Relaxed point defects in Ta5Mo4Fe (P4/mmm)

Each is one defect in a periodic cell, named by the atoms that it adds and removes. Nearby atoms may have rearranged, and its site needn't be the most stable one. Unless it was free, the lattice is the bulk crystal's, which may come from another functional.

Au in place of one Ta atom (AuFe16Mo64Ta79, net moment 2.7 μB), relaxed in r2SCAN:
160
Lattice="6.3975 6.3975 0 6.3975 -6.3975 0 0 0 -31.739" pbc="T T T"
Mo 4.797 -4.797 -30.115
Mo 1.6 -1.6 -30.115
Mo 4.798 -1.599 -30.125
Mo 7.997 -1.599 -30.125
Mo 1.6 1.6 -30.115
Mo 4.798 1.599 -30.125
Mo 7.997 1.599 -30.125
Mo 4.797 4.797 -30.115
Ta 3.199 -3.199 -28.526
Ta 6.397 -3.204 -28.495
Ta 0 0 -28.506
Ta 3.193 0 -28.495
Ta 6.397 0 -28.497
Ta 9.602 0 -28.495
Ta 3.199 3.199 -28.526
Ta 6.397 3.204 -28.495
Mo 4.798 -4.798 -26.886
Mo 1.599 -1.599 -26.886
Mo 4.794 -1.604 -26.887
Mo 8.001 -1.604 -26.887
Mo 1.599 1.599 -26.886
Mo 4.794 1.604 -26.887
Mo 8.001 1.604 -26.887
Mo 4.798 4.798 -26.886
Ta 3.199 -3.199 -25.334
Ta 6.397 -3.22 -25.309
Ta 3.177 0 -25.309
Ta 6.397 0 -25.307
Ta 9.618 0 -25.309
Ta 3.199 3.199 -25.334
Ta 6.397 3.22 -25.309
Au 0 0 -25.209
Fe 4.758 -4.758 -23.783
Fe 1.64 -1.64 -23.783
Fe 4.796 -1.602 -23.813
Fe 7.999 -1.602 -23.813
Fe 1.64 1.64 -23.783
Fe 4.796 1.602 -23.813
Fe 7.999 1.602 -23.813
Fe 4.758 4.758 -23.783
Ta 0 0 -22.358
Ta 3.199 -3.199 -22.291
Ta 6.397 -3.192 -22.3
Ta 3.205 0 -22.3
Ta 6.397 0 -22.298
Ta 9.59 0 -22.3
Ta 3.199 3.199 -22.291
Ta 6.397 3.192 -22.3
Mo 4.802 -4.802 -20.731
Mo 1.596 -1.596 -20.731
Mo 4.799 -1.599 -20.721
Mo 7.996 -1.599 -20.721
Mo 1.596 1.596 -20.731
Mo 4.799 1.599 -20.721
Mo 7.996 1.599 -20.721
Mo 4.802 4.802 -20.731
Ta 3.199 -3.199 -19.1
Ta 6.397 -3.2 -19.107
Ta 0 0 -19.118
Ta 3.197 0 -19.107
Ta 6.397 0 -19.106
Ta 9.598 0 -19.107
Ta 3.199 3.199 -19.1
Ta 6.397 3.2 -19.107
Mo 4.799 -4.799 -17.487
Mo 1.599 -1.599 -17.487
Mo 4.798 -1.6 -17.484
Mo 7.997 -1.6 -17.484
Mo 1.599 1.599 -17.487
Mo 4.798 1.6 -17.484
Mo 7.997 1.6 -17.484
Mo 4.799 4.799 -17.487
Ta 3.199 -3.199 -15.869
Ta 6.397 -3.199 -15.871
Ta 0 0 -15.875
Ta 3.198 0 -15.871
Ta 6.397 0 -15.872
Ta 9.597 0 -15.871
Ta 3.199 3.199 -15.869
Ta 6.397 3.199 -15.871
Mo 4.798 -4.798 -14.257
Mo 1.599 -1.599 -14.257
Mo 4.798 -1.599 -14.256
Mo 7.997 -1.599 -14.256
Mo 1.599 1.599 -14.257
Mo 4.798 1.599 -14.256
Mo 7.997 1.599 -14.256
Mo 4.798 4.798 -14.257
Ta 3.199 -3.199 -12.633
Ta 6.397 -3.199 -12.634
Ta 0 0 -12.636
Ta 3.199 0 -12.634
Ta 6.397 0 -12.634
Ta 9.596 0 -12.634
Ta 3.199 3.199 -12.633
Ta 6.397 3.199 -12.634
Mo 4.798 -4.798 -11.017
Mo 1.599 -1.599 -11.017
Mo 4.798 -1.599 -11.017
Mo 7.997 -1.599 -11.017
Mo 1.599 1.599 -11.017
Mo 4.798 1.599 -11.017
Mo 7.997 1.599 -11.017
Mo 4.798 4.798 -11.017
Ta 3.199 -3.199 -9.44
Ta 6.397 -3.199 -9.44
Ta 0 0 -9.441
Ta 3.199 0 -9.44
Ta 6.397 0 -9.439
Ta 9.596 0 -9.44
Ta 3.199 3.199 -9.44
Ta 6.397 3.199 -9.44
Fe 4.799 -4.799 -7.936
Fe 1.599 -1.599 -7.936
Fe 4.798 -1.599 -7.935
Fe 7.997 -1.599 -7.935
Fe 1.599 1.599 -7.936
Fe 4.798 1.599 -7.935
Fe 7.997 1.599 -7.935
Fe 4.799 4.799 -7.936
Ta 3.199 -3.199 -6.43
Ta 6.397 -3.199 -6.43
Ta 0 0 -6.429
Ta 3.199 0 -6.43
Ta 6.397 0 -6.428
Ta 9.596 0 -6.43
Ta 3.199 3.199 -6.43
Ta 6.397 3.199 -6.43
Mo 4.798 -4.798 -4.854
Mo 1.599 -1.599 -4.854
Mo 4.798 -1.599 -4.853
Mo 7.997 -1.599 -4.853
Mo 1.599 1.599 -4.854
Mo 4.798 1.599 -4.853
Mo 7.997 1.599 -4.853
Mo 4.798 4.798 -4.854
Ta 3.199 -3.199 -3.238
Ta 6.397 -3.199 -3.236
Ta 0 0 -3.232
Ta 3.198 0 -3.236
Ta 6.397 0 -3.232
Ta 9.597 0 -3.236
Ta 3.199 3.199 -3.238
Ta 6.397 3.199 -3.236
Mo 4.798 -4.798 -1.613
Mo 1.599 -1.599 -1.613
Mo 4.798 -1.599 -1.614
Mo 7.997 -1.599 -1.614
Mo 1.599 1.599 -1.613
Mo 4.798 1.599 -1.614
Mo 7.997 1.599 -1.614
Mo 4.798 4.798 -1.613
Ta 3.199 -3.199 -0.008
Ta 6.397 -3.2 0.003
Ta 0 0 0.003
Ta 3.198 0 0.003
Ta 6.397 0 0.003
Ta 9.597 0 0.003
Ta 3.199 3.199 -0.008
Ta 6.397 3.2 0.003

Au in place of one Mo atom (AuFe16Mo63Ta80, net moment 0.2 μB), relaxed in r2SCAN:
160
Lattice="6.3975 6.3975 0 6.3975 -6.3975 0 0 0 -31.739" pbc="T T T"
Ta 3.199 -3.198 -31.73
Ta 6.397 0 -31.73
Ta 9.597 0 -31.73
Ta 6.397 3.199 -31.73
Mo 4.821 -4.798 -30.125
Mo 1.599 -1.577 -30.125
Mo 4.798 -1.599 -30.123
Mo 7.997 -1.622 -30.125
Au 1.599 1.599 -30.124
Mo 4.776 1.599 -30.125
Mo 7.997 1.599 -30.125
Mo 4.798 4.798 -30.123
Ta 3.199 -3.199 -28.508
Ta 6.365 -3.167 -28.468
Ta 3.231 -0.032 -28.468
Ta 6.398 0 -28.508
Ta 9.596 0 -28.508
Ta 3.231 3.231 -28.468
Ta 6.398 3.199 -28.508
Ta 6.365 6.365 -28.468
Mo 4.8 -4.798 -26.887
Mo 1.599 -1.598 -26.887
Mo 4.798 -1.599 -26.866
Mo 7.997 -1.601 -26.887
Mo 1.599 1.599 -26.917
Mo 4.796 1.599 -26.887
Mo 7.997 1.599 -26.889
Mo 4.798 4.798 -26.866
Ta 6.4 -3.201 -25.314
Ta 0.002 0.002 -25.314
Ta 3.197 0.002 -25.314
Ta 6.402 0.004 -25.302
Ta 9.592 0.004 -25.302
Ta 3.197 3.197 -25.314
Ta 6.402 3.194 -25.302
Ta 9.592 3.194 -25.302
Fe 4.797 -4.798 -23.803
Fe 1.599 -1.6 -23.803
Fe 4.798 -1.599 -23.799
Fe 7.997 -1.598 -23.803
Fe 1.599 1.599 -23.814
Fe 4.799 1.599 -23.803
Fe 7.997 1.599 -23.801
Fe 4.798 4.798 -23.799
Ta 3.2 -3.198 -22.296
Ta 6.397 -3.198 -22.301
Ta -0.001 -0.001 -22.301
Ta 3.199 -0.001 -22.301
Ta 6.396 -0.001 -22.296
Ta 9.597 -0.001 -22.296
Ta 3.199 3.199 -22.301
Ta 6.396 3.2 -22.296
Mo 4.799 -4.798 -20.722
Mo 1.599 -1.599 -20.722
Mo 4.798 -1.599 -20.721
Mo 7.997 -1.6 -20.722
Mo 1.599 1.599 -20.725
Mo 4.797 1.599 -20.722
Mo 7.997 1.599 -20.722
Mo 4.798 4.798 -20.721
Ta 3.199 -3.199 -19.104
Ta 6.398 -3.199 -19.106
Ta 0.001 0.001 -19.106
Ta 3.198 0.001 -19.106
Ta 6.398 0 -19.104
Ta 9.596 0 -19.104
Ta 3.198 3.198 -19.106
Ta 6.398 3.199 -19.104
Mo 4.798 -4.798 -17.484
Mo 1.599 -1.6 -17.484
Mo 4.798 -1.599 -17.483
Mo 7.997 -1.599 -17.484
Mo 1.599 1.599 -17.483
Mo 4.799 1.599 -17.484
Mo 7.997 1.599 -17.483
Mo 4.798 4.798 -17.483
Ta 3.199 -3.199 -15.869
Ta 6.397 -3.199 -15.87
Ta 0 0 -15.87
Ta 3.199 0 -15.87
Ta 6.398 0 -15.869
Ta 9.596 0 -15.869
Ta 3.199 3.199 -15.87
Ta 6.398 3.199 -15.869
Mo 4.798 -4.798 -14.255
Mo 1.599 -1.599 -14.255
Mo 4.798 -1.599 -14.255
Mo 7.997 -1.6 -14.255
Mo 1.599 1.599 -14.256
Mo 4.798 1.599 -14.255
Mo 7.997 1.599 -14.255
Mo 4.798 4.798 -14.255
Ta 3.199 -3.199 -12.634
Ta 6.397 -3.199 -12.633
Ta 0 0 -12.633
Ta 3.199 0 -12.633
Ta 6.398 0 -12.634
Ta 9.596 0 -12.634
Ta 3.199 3.199 -12.633
Ta 6.398 3.199 -12.634
Mo 4.797 -4.798 -11.017
Mo 1.599 -1.6 -11.017
Mo 4.798 -1.599 -11.018
Mo 7.997 -1.599 -11.017
Mo 1.599 1.599 -11.018
Mo 4.799 1.599 -11.017
Mo 7.997 1.599 -11.017
Mo 4.798 4.798 -11.018
Ta 3.199 -3.199 -9.441
Ta 6.398 -3.199 -9.44
Ta 0 0 -9.44
Ta 3.199 0 -9.44
Ta 6.398 0 -9.441
Ta 9.596 0 -9.441
Ta 3.199 3.199 -9.44
Ta 6.398 3.199 -9.441
Fe 4.8 -4.798 -7.936
Fe 1.599 -1.597 -7.936
Fe 4.798 -1.599 -7.937
Fe 7.997 -1.601 -7.936
Fe 1.599 1.599 -7.935
Fe 4.796 1.599 -7.936
Fe 7.997 1.599 -7.934
Fe 4.798 4.798 -7.937
Ta 3.2 -3.198 -6.434
Ta 6.399 -3.2 -6.431
Ta 0.001 0.001 -6.431
Ta 3.197 0.001 -6.431
Ta 6.396 -0.001 -6.434
Ta 9.597 -0.001 -6.434
Ta 3.197 3.197 -6.431
Ta 6.396 3.2 -6.434
Mo 4.797 -4.798 -4.853
Mo 1.599 -1.6 -4.853
Mo 4.798 -1.599 -4.859
Mo 7.997 -1.599 -4.853
Mo 1.599 1.599 -4.852
Mo 4.799 1.599 -4.853
Mo 7.997 1.599 -4.853
Mo 4.798 4.798 -4.859
Ta 6.4 -3.201 -3.23
Ta 0.002 0.002 -3.23
Ta 3.196 0.002 -3.23
Ta 6.399 0.002 -3.241
Ta 9.594 0.002 -3.241
Ta 3.196 3.196 -3.23
Ta 6.399 3.197 -3.241
Ta 9.594 3.197 -3.241
Mo 4.8 -4.798 -1.613
Mo 1.599 -1.597 -1.613
Mo 4.798 -1.599 -1.63
Mo 7.997 -1.602 -1.613
Mo 1.599 1.599 -1.595
Mo 4.796 1.599 -1.613
Mo 7.997 1.599 -1.612
Mo 4.798 4.798 -1.63
Ta 6.366 -3.167 -0.032
Ta 3.231 -0.032 -0.032
Ta 3.231 3.231 -0.032
Ta 6.366 6.366 -0.032

Au in place of one Fe atom (AuFe15Mo64Ta80, net moment 0.9 μB), relaxed in r2SCAN:
160
Lattice="6.3975 6.3975 0 6.3975 -6.3975 0 0 0 -31.739" pbc="T T T"
Mo 4.798 -4.798 -30.134
Mo 1.599 -1.6 -30.134
Mo 4.798 -1.599 -30.137
Mo 7.997 -1.599 -30.134
Mo 1.599 1.599 -30.132
Mo 4.799 1.599 -30.134
Mo 7.997 1.599 -30.136
Mo 4.798 4.798 -30.137
Ta 6.4 -3.201 -28.511
Ta 0.002 0.002 -28.511
Ta 3.196 0.002 -28.511
Ta 6.4 0.003 -28.517
Ta 9.593 0.003 -28.517
Ta 3.196 3.196 -28.511
Ta 6.4 3.196 -28.517
Ta 9.593 3.196 -28.517
Mo 4.798 -1.599 -26.91
Mo 7.997 -1.598 -26.894
Mo 1.599 1.599 -26.878
Mo 4.8 1.599 -26.894
Mo 7.997 1.599 -26.898
Mo 11.194 1.599 -26.894
Mo 4.798 4.798 -26.91
Mo 7.997 4.796 -26.894
Ta 6.346 -3.148 -25.349
Ta 3.25 -0.051 -25.349
Ta 6.407 0.009 -25.313
Ta 9.587 0.009 -25.313
Ta 3.25 3.25 -25.349
Ta 6.407 3.19 -25.313
Ta 9.587 3.19 -25.313
Ta 6.346 6.346 -25.349
Fe 4.798 -1.599 -23.804
Fe 7.997 -1.568 -23.804
Au 1.599 1.599 -23.804
Fe 4.829 1.599 -23.804
Fe 7.997 1.599 -23.804
Fe 11.164 1.599 -23.804
Fe 4.798 4.798 -23.804
Fe 7.997 4.767 -23.804
Ta 6.346 -3.148 -22.26
Ta 3.25 -0.051 -22.26
Ta 6.407 0.009 -22.295
Ta 9.587 0.009 -22.295
Ta 3.25 3.25 -22.26
Ta 6.407 3.19 -22.295
Ta 9.587 3.19 -22.295
Ta 6.346 6.346 -22.26
Mo 4.798 -1.599 -20.699
Mo 7.997 -1.598 -20.715
Mo 1.599 1.599 -20.731
Mo 4.8 1.599 -20.715
Mo 7.997 1.599 -20.711
Mo 11.194 1.599 -20.715
Mo 4.798 4.798 -20.699
Mo 7.997 4.796 -20.715
Ta 6.4 -3.201 -19.097
Ta 0.002 0.002 -19.097
Ta 3.196 0.002 -19.097
Ta 6.4 0.003 -19.092
Ta 9.593 0.003 -19.092
Ta 3.196 3.196 -19.097
Ta 6.4 3.196 -19.092
Ta 9.593 3.196 -19.092
Mo 4.798 -4.798 -17.475
Mo 1.599 -1.6 -17.475
Mo 4.798 -1.599 -17.471
Mo 7.997 -1.599 -17.475
Mo 1.599 1.599 -17.477
Mo 4.799 1.599 -17.475
Mo 7.997 1.599 -17.472
Mo 4.798 4.798 -17.471
Ta 3.199 -3.198 -15.86
Ta 6.398 -3.199 -15.863
Ta 0 0 -15.863
Ta 3.199 0 -15.863
Ta 6.397 -0.001 -15.86
Ta 9.597 -0.001 -15.86
Ta 3.199 3.199 -15.863
Ta 6.397 3.199 -15.86
Mo 4.799 -4.798 -14.249
Mo 1.599 -1.599 -14.249
Mo 4.798 -1.599 -14.248
Mo 7.997 -1.6 -14.249
Mo 1.599 1.599 -14.249
Mo 4.798 1.599 -14.249
Mo 7.997 1.599 -14.249
Mo 4.798 4.798 -14.248
Ta 3.199 -3.199 -12.629
Ta 6.397 -3.199 -12.629
Ta 0 0 -12.629
Ta 3.199 0 -12.629
Ta 6.398 0 -12.629
Ta 9.596 0 -12.629
Ta 3.199 3.199 -12.629
Ta 6.398 3.199 -12.629
Mo 4.798 -4.798 -11.013
Mo 1.599 -1.599 -11.013
Mo 4.798 -1.599 -11.012
Mo 7.997 -1.599 -11.013
Mo 1.599 1.599 -11.013
Mo 4.798 1.599 -11.013
Mo 7.997 1.599 -11.013
Mo 4.798 4.798 -11.012
Ta 3.199 -3.199 -9.438
Ta 6.398 -3.199 -9.438
Ta 0 0 -9.438
Ta 3.199 0 -9.438
Ta 6.398 0 -9.438
Ta 9.596 0 -9.438
Ta 3.199 3.199 -9.438
Ta 6.398 3.199 -9.438
Fe 4.798 -4.798 -7.935
Fe 1.599 -1.6 -7.935
Fe 4.798 -1.599 -7.935
Fe 7.997 -1.599 -7.935
Fe 1.599 1.599 -7.935
Fe 4.798 1.599 -7.935
Fe 7.997 1.599 -7.935
Fe 4.798 4.798 -7.935
Ta 3.199 -3.199 -6.431
Ta 6.398 -3.199 -6.432
Ta 0 0 -6.432
Ta 3.199 0 -6.432
Ta 6.398 0 -6.431
Ta 9.596 0 -6.431
Ta 3.199 3.199 -6.432
Ta 6.398 3.199 -6.431
Mo 4.798 -4.798 -4.856
Mo 1.599 -1.599 -4.856
Mo 4.798 -1.599 -4.858
Mo 7.997 -1.599 -4.856
Mo 1.599 1.599 -4.856
Mo 4.798 1.599 -4.856
Mo 7.997 1.599 -4.856
Mo 4.798 4.798 -4.858
Ta 3.199 -3.199 -3.241
Ta 6.397 -3.199 -3.241
Ta 0 0 -3.241
Ta 3.199 0 -3.241
Ta 6.398 0 -3.241
Ta 9.596 0 -3.241
Ta 3.199 3.199 -3.241
Ta 6.398 3.199 -3.241
Mo 4.799 -4.798 -1.621
Mo 1.599 -1.599 -1.621
Mo 4.798 -1.599 -1.622
Mo 7.997 -1.6 -1.621
Mo 1.599 1.599 -1.62
Mo 4.798 1.599 -1.621
Mo 7.997 1.599 -1.621
Mo 4.798 4.798 -1.622
Ta 3.199 -3.198 -0.009
Ta 6.398 -3.199 -0.007
Ta 0 0 -0.007
Ta 3.199 0 -0.007
Ta 6.397 -0.001 -0.009
Ta 9.597 -0.001 -0.009
Ta 3.199 3.199 -0.007
Ta 6.397 3.199 -0.009
